Relaxed structures: monolayer α-In2Se3 (octahedral In down) on As(01-12)

The learned potential PET-MAD placed the sheet on the contact. DFT then relaxed the sheet and the contact's outer planes.

The sheet on a slab of the contact (As96In26Se39), relaxed in r2SCAN+rVV10:
161
Lattice="-4.0278 13.9528 0 -10.0696 -10.4646 0 0 0 32.2984" pbc="T T F"
As -8.768 -6.679 7.071
As -6.25 -4.063 7.071
As -11.789 -3.772 7.071
As -3.733 -1.447 7.071
As -9.271 -1.156 7.071
As -1.216 1.17 7.071
As -6.754 1.46 7.071
As -12.292 1.751 7.071
As -4.236 4.076 7.071
As -9.775 4.367 7.071
As -7.257 6.983 7.071
As -4.74 9.599 7.071
As -8.698 -4.227 7.245
As -6.181 -1.611 7.245
As -11.719 -1.32 7.245
As -3.663 1.006 7.245
As -9.201 1.296 7.245
As -1.146 3.622 7.245
As -6.684 3.912 7.245
As -12.222 4.203 7.245
As -4.167 6.529 7.245
As -9.705 6.819 7.245
As -7.188 9.435 7.245
As -4.67 12.052 7.245
As -8.148 -7.275 9.674
As -5.631 -4.659 9.674
As -11.169 -4.368 9.674
As -8.721 -4.204 9.697
As -3.113 -2.043 9.674
As -8.652 -1.752 9.674
As -6.204 -1.588 9.697
As -11.742 -1.297 9.697
As -0.596 0.574 9.674
As -6.134 0.864 9.674
As -3.687 1.028 9.697
As -11.673 1.155 9.674
As -9.225 1.319 9.697
As -3.617 3.48 9.674
As -1.169 3.644 9.697
As -9.155 3.771 9.674
As -6.708 3.935 9.697
As -12.246 4.226 9.697
As -6.638 6.387 9.674
As -4.19 6.551 9.697
As -9.728 6.842 9.697
As -4.12 9.003 9.674
As -7.211 9.458 9.697
As -4.694 12.074 9.697
As -8.172 -7.252 12.693
As -5.654 -4.636 12.693
As -11.193 -4.346 12.693
As -3.137 -2.02 12.693
As -8.675 -1.729 12.693
As -0.619 0.596 12.693
As -6.158 0.887 12.693
As -11.696 1.177 12.693
As -3.64 3.503 12.693
As -9.179 3.794 12.693
As -6.661 6.41 12.693
As -4.144 9.026 12.693
As -10.619 -7.416 12.767
As -8.102 -4.8 12.767
As -5.585 -2.184 12.767
As -11.123 -1.893 12.767
As -3.067 0.432 12.767
As -8.605 0.723 12.767
As -6.088 3.339 12.767
As -11.626 3.63 12.767
As -3.571 5.955 12.767
As -9.109 6.246 12.767
As -6.592 8.862 12.767
As -4.074 11.478 12.767
As -7.831 -7.575 15.193
As -10.942 -7.106 15.231
As -5.312 -4.967 15.2
As -10.864 -4.66 15.169
As -8.422 -4.499 15.224
As -2.796 -2.348 15.2
As -8.339 -2.054 15.189
As -5.9 -1.885 15.225
As -11.44 -1.589 15.24
As -0.28 0.275 15.195
As -5.822 0.561 15.194
As -3.386 0.739 15.232
As -11.36 0.854 15.198
As -8.925 1.027 15.238
As -3.311 3.186 15.176
As -8.844 3.469 15.202
As -6.405 3.643 15.229
As -11.941 3.936 15.228
As -6.329 6.088 15.189
As -3.885 6.261 15.232
As -9.416 6.543 15.212
As -3.81 8.705 15.184
As -6.899 9.159 15.217
As -4.387 11.784 15.232
Se -9.306 -7.885 18.492
Se -11.327 -4.396 18.497
Se -7.271 -4.394 18.502
Se -9.302 -0.905 18.481
Se -5.26 -0.905 18.511
Se -1.261 -0.902 18.5
Se -11.312 2.576 18.491
Se -7.289 2.577 18.504
Se -3.265 2.576 18.514
Se -9.301 6.06 18.526
Se -5.285 6.071 18.52
Se -7.301 9.561 18.53
Se -3.265 9.567 18.496
In -7.297 -6.725 19.839
In -9.3 -3.23 19.811
In -11.312 0.256 19.831
In -7.288 0.251 19.828
In -13.33 3.739 19.825
In -1.246 3.742 19.841
In -3.265 7.243 19.842
In -5.274 10.73 19.844
In -5.28 -3.224 19.867
In -3.259 0.257 19.868
In -9.307 3.729 19.851
In -5.28 3.742 19.855
In -7.295 7.234 19.872
Se -9.304 -5.552 21.486
Se -11.312 -2.071 21.484
Se -7.299 -2.065 21.496
Se -3.26 -2.07 21.518
Se -13.329 1.42 21.493
Se -9.301 1.411 21.498
Se -5.281 1.418 21.51
Se -1.24 1.418 21.503
Se -11.323 4.902 21.498
Se -7.293 4.903 21.514
Se -3.261 4.908 21.499
Se -9.313 8.393 21.515
Se -5.275 8.402 21.506
In -9.303 -5.559 24.013
In -11.318 -2.069 24.011
In -7.29 -2.068 24.022
In -3.262 -2.072 24.043
In -13.336 1.422 24.019
In -9.305 1.421 24.024
In -5.278 1.418 24.034
In -1.249 1.415 24.029
In -11.32 4.907 24.023
In -7.29 4.903 24.038
In -3.263 4.901 24.024
In -9.303 8.39 24.039
In -5.277 8.393 24.032
Se -11.315 -4.394 25.24
Se -7.296 -4.393 25.249
Se -9.307 -0.907 25.245
Se -11.32 2.582 25.25
Se -3.257 9.56 25.245
Se -9.304 -7.879 25.25
Se -5.282 -0.909 25.261
Se -1.245 -0.907 25.263
Se -7.294 2.577 25.262
Se -3.261 2.578 25.259
Se -9.308 6.063 25.262
Se -5.273 6.067 25.258
Se -7.289 9.552 25.267
